Relaxed structures from a DFT study of these cases:
- Br in place of one Si atom in the top plane of the Ni/Si-terminated NiSi(111) surface; axes b < a < c
- Br in place of one Si atom 0.3 Å below the Ni/Si-terminated NiSi(111) surface; axes b < a < c
- Br in place of one Si atom 2.5 Å below the Ni/Si-terminated NiSi(111) surface; axes b < a < c
- Br in place of one Si atom 4.9 Å below the Ni/Si-terminated NiSi(111) surface; axes b < a < c

They can include metastable forms, forms that only their symmetry keeps from distorting, and reference structures, such as a clean host or a free molecule. Many lattices were held, and may come from another functional. Learned potentials proposed many of the starting structures, and made any amorphous part.

A slab (1 Br, 36 Ni and 39 Si atoms), relaxed in rev-vdW-DF2 with the first 26 atoms held:
76
Lattice="10.154 0 0 -0.47 7.5943 0 0 0 24.3" pbc="T T F"
Si 8.977 0.833 5.5
Si 3.665 4.63 5.5
Ni 1.128 0.699 5.714
Ni 5.97 4.496 5.714
Si 5.958 2.223 5.849
Si 0.646 6.02 5.849
Si 3.379 1.497 5.925
Si 8.221 5.294 5.925
Ni 8.209 3.022 6.06
Ni 2.897 6.819 6.06
Si 0.36 2.887 6.274
Si 5.202 6.684 6.274
Ni 7.278 0.711 7.01
Ni 1.966 4.508 7.01
Ni 4.285 3.147 7.279
Ni 9.127 6.944 7.279
Si 1.049 0.97 8.015
Si 5.891 4.768 8.015
Ni 3.354 0.836 8.229
Ni 8.196 4.633 8.229
Si 5.605 1.635 8.44
Si 8.184 2.361 8.365
Si 0.293 5.432 8.44
Si 2.872 6.158 8.365
Ni 0.281 3.159 8.575
Ni 5.123 6.956 8.575
Si 2.587 3.024 8.781
Si 7.426 6.815 8.771
Ni 9.503 0.85 9.544
Ni 4.19 4.657 9.558
Ni 6.491 3.295 9.802
Ni 1.187 7.09 9.793
Si 3.248 1.128 10.533
Si 8.086 4.926 10.516
Ni 0.261 4.798 10.742
Ni 5.568 1.01 10.769
Si 7.824 1.782 10.935
Si 0.232 2.526 10.874
Si 5.048 6.333 10.899
Si 2.497 5.579 10.983
Ni 2.479 3.304 11.107
Ni 7.315 7.092 11.088
Si 4.791 3.179 11.332
Si 9.631 6.958 11.29
Ni 1.527 1.003 12.03
Ni 6.373 4.806 12.028
Ni 8.713 3.465 12.268
Ni 3.362 7.261 12.318
Si 5.417 1.28 13.095
Si 0.16 5.091 13.066
Ni 7.72 1.133 13.196
Ni 2.464 4.942 13.313
Si 9.958 1.907 13.447
Si 2.393 2.665 13.414
Si 7.247 6.45 13.413
Si 4.706 5.762 13.457
Ni 4.675 3.489 13.639
Ni 9.476 7.248 13.555
Si 7.003 3.31 13.764
Si 1.65 7.141 13.839
Ni 3.681 1.205 14.557
Ni 8.597 4.954 14.551
Ni 0.646 3.567 14.805
Ni 5.633 7.37 14.831
Si 7.554 1.377 15.595
Si 2.067 5.157 15.637
Ni 9.903 1.338 15.697
Ni 4.467 5.186 15.682
Si 9.384 6.691 15.938
Si 1.982 2.082 15.964
Si 4.406 2.971 15.963
Ni 6.649 3.58 15.951
Si 6.918 5.849 15.998
Ni 1.385 7.367 16.055
Si 8.939 3.359 16.258
Br 3.907 7.272 16.853

A slab (1 Br, 36 Ni and 39 Si atoms), relaxed in rev-vdW-DF2 with the first 26 atoms held:
76
Lattice="10.154 0 0 -0.47 7.5943 0 0 0 24.3" pbc="T T F"
Si 8.977 0.833 5.5
Si 3.665 4.63 5.5
Ni 1.128 0.699 5.714
Ni 5.97 4.496 5.714
Si 5.958 2.223 5.849
Si 0.646 6.02 5.849
Si 3.379 1.497 5.925
Si 8.221 5.294 5.925
Ni 8.209 3.022 6.06
Ni 2.897 6.819 6.06
Si 0.36 2.887 6.274
Si 5.202 6.684 6.274
Ni 7.278 0.711 7.01
Ni 1.966 4.508 7.01
Ni 4.285 3.147 7.279
Ni 9.127 6.944 7.279
Si 1.049 0.97 8.015
Si 5.891 4.768 8.015
Ni 3.354 0.836 8.229
Ni 8.196 4.633 8.229
Si 5.605 1.635 8.44
Si 8.184 2.361 8.365
Si 0.293 5.432 8.44
Si 2.872 6.158 8.365
Ni 0.281 3.159 8.575
Ni 5.123 6.956 8.575
Si 2.585 3.019 8.77
Si 7.425 6.816 8.777
Ni 9.499 0.852 9.546
Ni 4.192 4.659 9.551
Ni 6.494 3.294 9.797
Ni 1.179 7.094 9.792
Si 3.24 1.125 10.535
Si 8.077 4.937 10.529
Ni 5.563 1 10.763
Ni 0.25 4.791 10.751
Si 7.811 1.774 10.939
Si 0.221 2.517 10.89
Si 2.5 5.587 10.942
Si 5.05 6.328 10.909
Ni 2.465 3.3 11.073
Ni 7.31 7.095 11.1
Si 4.784 3.17 11.291
Si 9.633 6.969 11.304
Ni 6.36 4.828 12.048
Ni 1.54 1.008 12.058
Ni 8.67 3.456 12.269
Ni 3.37 7.255 12.322
Si 5.415 1.27 13.104
Si 0.117 5.052 13.077
Ni 7.735 1.159 13.221
Ni 2.411 4.912 13.184
Si 2.412 2.665 13.418
Si 7.23 6.476 13.424
Si 9.989 1.953 13.458
Ni 4.637 3.475 13.533
Si 4.618 5.749 13.577
Ni 9.49 7.248 13.569
Si 6.964 3.341 13.795
Si 1.665 7.069 13.811
Ni 3.667 1.164 14.599
Ni 8.578 4.988 14.563
Ni 5.606 7.397 14.838
Ni 0.81 3.595 14.873
Si 7.577 1.374 15.61
Si 2.387 5.236 15.605
Ni 9.92 1.335 15.658
Ni 4.704 4.95 15.711
Si 4.888 2.662 15.773
Ni 6.895 3.623 16.03
Si 6.854 5.917 16.042
Si 9.282 6.714 15.968
Ni 1.299 7.286 15.95
Si 1.994 1.977 16.05
Si 9.112 3.362 16.205
Br 2.506 2.433 18.254

A slab (1 Br, 36 Ni and 39 Si atoms), relaxed in rev-vdW-DF2 with the first 26 atoms held:
76
Lattice="10.154 0 0 -0.47 7.5943 0 0 0 24.3" pbc="T T F"
Si 8.977 0.833 5.5
Si 3.665 4.63 5.5
Ni 1.128 0.699 5.714
Ni 5.97 4.496 5.714
Si 5.958 2.223 5.849
Si 0.646 6.02 5.849
Si 3.379 1.497 5.925
Si 8.221 5.294 5.925
Ni 8.209 3.022 6.06
Ni 2.897 6.819 6.06
Si 0.36 2.887 6.274
Si 5.202 6.684 6.274
Ni 7.278 0.711 7.01
Ni 1.966 4.508 7.01
Ni 4.285 3.147 7.279
Ni 9.127 6.944 7.279
Si 1.049 0.97 8.015
Si 5.891 4.768 8.015
Ni 3.354 0.836 8.229
Ni 8.196 4.633 8.229
Si 5.605 1.635 8.44
Si 8.184 2.361 8.365
Si 0.293 5.432 8.44
Si 2.872 6.158 8.365
Ni 0.281 3.159 8.575
Ni 5.123 6.956 8.575
Si 2.584 3.022 8.772
Si 7.427 6.817 8.77
Ni 9.503 0.853 9.553
Ni 4.191 4.655 9.55
Ni 6.495 3.296 9.8
Ni 1.166 7.09 9.801
Si 3.223 1.134 10.525
Si 8.089 4.932 10.528
Ni 5.548 1.001 10.741
Ni 0.252 4.807 10.791
Si 7.802 1.77 10.941
Si 0.21 2.529 10.9
Si 2.501 5.583 10.932
Si 5.046 6.329 10.894
Ni 2.466 3.305 11.085
Ni 7.297 7.095 11.083
Si 4.782 3.171 11.297
Si 9.615 6.977 11.321
Ni 1.515 1.016 12.045
Ni 6.369 4.822 12.03
Ni 8.676 3.439 12.275
Ni 3.355 7.263 12.282
Si 5.412 1.284 13.062
Si 0.078 5.089 13.132
Ni 7.723 1.138 13.236
Ni 2.401 4.932 13.19
Si 2.359 2.675 13.408
Si 7.265 6.474 13.411
Si 9.954 1.925 13.517
Si 4.647 5.742 13.459
Ni 4.614 3.464 13.563
Ni 9.472 7.254 13.582
Si 6.939 3.317 13.762
Si 1.625 7.099 13.797
Ni 3.704 1.157 14.552
Ni 8.487 4.915 14.564
Ni 5.513 7.421 14.849
Ni 0.684 3.606 14.886
Si 7.482 1.439 15.593
Si 2.228 5.165 15.579
Ni 4.577 5.135 15.67
Ni 9.882 1.354 15.776
Si 4.535 2.892 15.934
Si 6.793 5.878 15.87
Si 2.114 2.173 15.986
Ni 6.697 3.621 15.982
Ni 1.446 7.461 16.005
Si 8.978 3.382 16.249
Si 3.669 7.154 16.276
Br 9.62 7.125 17.279

A slab (1 Br, 36 Ni and 39 Si atoms), relaxed in rev-vdW-DF2 with the first 26 atoms held:
76
Lattice="10.154 0 0 -0.47 7.5943 0 0 0 24.3" pbc="T T F"
Si 8.977 0.833 5.5
Si 3.665 4.63 5.5
Ni 1.128 0.699 5.714
Ni 5.97 4.496 5.714
Si 5.958 2.223 5.849
Si 0.646 6.02 5.849
Si 3.379 1.497 5.925
Si 8.221 5.294 5.925
Ni 8.209 3.022 6.06
Ni 2.897 6.819 6.06
Si 0.36 2.887 6.274
Si 5.202 6.684 6.274
Ni 7.278 0.711 7.01
Ni 1.966 4.508 7.01
Ni 4.285 3.147 7.279
Ni 9.127 6.944 7.279
Si 1.049 0.97 8.015
Si 5.891 4.768 8.015
Ni 3.354 0.836 8.229
Ni 8.196 4.633 8.229
Si 5.605 1.635 8.44
Si 8.184 2.361 8.365
Si 0.293 5.432 8.44
Si 2.872 6.158 8.365
Ni 0.281 3.159 8.575
Ni 5.123 6.956 8.575
Si 2.583 3.018 8.775
Si 7.427 6.822 8.773
Ni 4.192 4.63 9.54
Ni 9.501 0.852 9.551
Ni 6.49 3.294 9.818
Ni 1.187 7.092 9.821
Si 3.237 1.15 10.513
Si 8.084 4.948 10.515
Ni 5.56 1.021 10.777
Ni 0.255 4.81 10.752
Si 7.805 1.766 10.947
Si 0.184 2.547 10.88
Si 2.512 5.541 10.929
Si 5.093 6.306 10.855
Ni 2.464 3.293 11.106
Ni 7.308 7.099 11.096
Si 4.785 3.181 11.344
Si 9.622 6.975 11.334
Ni 1.47 1.085 12.008
Ni 6.386 4.818 12.044
Ni 3.455 7.215 12.156
Ni 8.652 3.465 12.258
Si 5.395 1.279 13.143
Si 0.072 5.012 13.066
Ni 7.702 1.151 13.239
Ni 2.43 4.915 13.284
Si 7.227 6.473 13.431
Si 9.947 1.995 13.504
Si 2.42 2.697 13.466
Si 4.71 5.753 13.474
Ni 4.668 3.481 13.631
Ni 9.395 7.275 13.616
Si 6.991 3.341 13.803
Br 1.769 7.216 13.864
Ni 8.59 5.016 14.613
Ni 3.797 1.319 14.847
Ni 0.732 3.672 14.907
Ni 5.565 7.441 14.909
Si 7.559 1.434 15.642
Ni 9.932 1.4 15.724
Ni 4.661 5.222 15.744
Si 2.322 5.088 15.857
Ni 6.755 3.674 15.995
Si 9.312 6.777 16.038
Si 1.989 2.147 16.084
Si 4.582 3.028 16.056
Si 6.931 5.959 16.055
Si 8.994 3.399 16.306
Ni 1.4 7.427 16.291
Si 3.7 7.156 16.395

A slab (1 Br, 36 Ni and 39 Si atoms), relaxed in rev-vdW-DF2 with the first 26 atoms held:
76
Lattice="10.154 0 0 -0.47 7.5943 0 0 0 24.3" pbc="T T F"
Si 8.977 0.833 5.5
Si 3.665 4.63 5.5
Ni 1.128 0.699 5.714
Ni 5.97 4.496 5.714
Si 5.958 2.223 5.849
Si 0.646 6.02 5.849
Si 3.379 1.497 5.925
Si 8.221 5.294 5.925
Ni 8.209 3.022 6.06
Ni 2.897 6.819 6.06
Si 0.36 2.887 6.274
Si 5.202 6.684 6.274
Ni 7.278 0.711 7.01
Ni 1.966 4.508 7.01
Ni 4.285 3.147 7.279
Ni 9.127 6.944 7.279
Si 1.049 0.97 8.015
Si 5.891 4.768 8.015
Ni 3.354 0.836 8.229
Ni 8.196 4.633 8.229
Si 5.605 1.635 8.44
Si 8.184 2.361 8.365
Si 0.293 5.432 8.44
Si 2.872 6.158 8.365
Ni 0.281 3.159 8.575
Ni 5.123 6.956 8.575
Si 2.584 3.025 8.784
Si 7.417 6.818 8.786
Ni 9.455 0.908 9.512
Ni 4.201 4.642 9.556
Ni 6.466 3.284 9.806
Ni 1.276 7.07 9.756
Si 3.25 1.159 10.549
Si 8.025 4.85 10.522
Ni 5.541 1.013 10.763
Ni 0.25 4.76 10.803
Si 0.228 2.537 10.929
Si 2.544 5.552 10.947
Si 5.041 6.323 10.903
Si 7.784 1.791 10.979
Ni 2.471 3.295 11.12
Ni 7.198 7.081 11.108
Si 4.787 3.185 11.352
Br 9.694 7.048 11.354
Ni 6.373 4.827 12.094
Ni 1.608 1.111 12.196
Ni 8.705 3.477 12.313
Ni 3.376 7.265 12.296
Si 5.453 1.286 13.1
Si 0.157 4.974 13.242
Ni 2.44 4.964 13.238
Ni 7.76 1.149 13.263
Si 2.429 2.73 13.526
Si 4.669 5.779 13.543
Si 7.24 6.489 13.489
Si 9.978 1.977 13.631
Ni 4.692 3.494 13.636
Si 7.006 3.319 13.824
Ni 9.517 7.262 13.843
Si 1.707 7.114 13.884
Ni 3.759 1.189 14.587
Ni 8.563 4.984 14.645
Ni 5.588 7.43 14.929
Ni 0.77 3.608 15.03
Si 7.589 1.4 15.681
Si 2.289 5.196 15.7
Ni 4.653 5.186 15.773
Ni 9.963 1.404 15.88
Si 4.505 2.946 16.008
Ni 6.716 3.622 16.012
Si 2.14 2.087 16.128
Si 6.918 5.918 16.101
Si 9.323 6.748 16.11
Ni 1.407 7.404 16.077
Si 3.68 7.196 16.307
Si 8.973 3.397 16.362
